Relaxed crystal structures

ZrSeS (P-3m1), relaxed in r2SCAN+rVV10:
{"group": "P-3m1", "cell": {"a": 3.731, "c": 12.051}, "sites": [["Zr", "1a", 0, 0, 0], ["Zr", "1b", 0, 0, 0.5], ["S", "2d", "1/3", "2/3", 0.1176], ["Se", "2d", "1/3", "2/3", 0.6322]]}

Zr3Mo2S10 (P312), relaxed in r2SCAN+rVV10:
{"group": "P312", "cell": {"a": 6.355, "c": 18.468}, "sites": [["Mo", "1a", 0, 0, 0], ["Mo", "3j", 0.5001, 0.4999, 0], ["S", "2i", "2/3", "1/3", 0.0844], ["S", "6l", 0.1675, 0.3334, 0.0841], ["Zr", "2g", 0, 0, 0.3406], ["Zr", "2h", "1/3", "2/3", 0.3409], ["Zr", "2i", "2/3", "1/3", 0.3421], ["S", "6l", 0.3349, 0.0013, 0.263], ["S", "6l", 0.6668, -0.001, 0.4195]]}

Zr3Mo2TeS9 (P312), relaxed in r2SCAN+rVV10:
{"group": "P312", "cell": {"a": 6.427, "c": 18.736}, "sites": [["Mo", "1a", 0, 0, 0], ["Mo", "3j", 0.495, 0.505, 0], ["Te", "2i", "2/3", "1/3", 0.1011], ["S", "6l", 0.1662, 0.3317, 0.0827], ["Zr", "2g", 0, 0, 0.3436], ["Zr", "2h", "1/3", "2/3", 0.3438], ["Zr", "2i", "2/3", "1/3", 0.3456], ["S", "6l", 0.3343, 0.0008, 0.2682], ["S", "6l", 0.6668, -0.0009, 0.4204]]}

Zr2NS2Cl (P-3m1), relaxed in r2SCAN+rVV10:
{"group": "P-3m1", "cell": {"a": 3.64, "c": 21.105}, "sites": [["Zr", "2d", "1/3", "2/3", 0.0614], ["N", "2d", "2/3", "1/3", 0.0404], ["Cl", "2c", 0, 0, 0.1461], ["S", "2d", "2/3", "1/3", 0.2915], ["Zr", "2c", 0, 0, 0.3605], ["S", "2d", "1/3", "2/3", 0.4296]]}

GaZrS3 (R3m), relaxed in r2SCAN+rVV10:
{"group": "R3m", "cell": {"a": 3.641, "c": 58.294}, "sites": [["Ga", "3a", 0, 0, 0.6876], ["Ga", "3a", 0, 0, 0.6458], ["S", "3a", 0, 0, 0.0388], ["S", "3a", 0, 0, 0.9612], ["S", "3a", 0, 0, 0.7582], ["Zr", "3a", 0, 0, 0.4499], ["S", "3a", 0, 0, 0.1416], ["S", "3a", 0, 0, 0.8592], ["Zr", "3a", 0, 0, 0.5509], ["S", "3a", 0, 0, 0.2425]]}

GaZrS3 (P-3m1), relaxed in r2SCAN+rVV10:
{"group": "P-3m1", "cell": {"a": 3.641, "c": 38.948}, "sites": [["S", "2d", "2/3", "1/3", 0.0409], ["Ga", "2d", "1/3", "2/3", 0.0676], ["Ga", "2d", "1/3", "2/3", 0.1302], ["S", "2d", "2/3", "1/3", 0.157], ["S", "2d", "1/3", "2/3", 0.2359], ["Zr", "2c", 0, 0, 0.2733], ["S", "2d", "2/3", "1/3", 0.3108], ["S", "2d", "1/3", "2/3", 0.387], ["Zr", "2c", 0, 0, 0.4245], ["S", "2d", "2/3", "1/3", 0.4619]]}
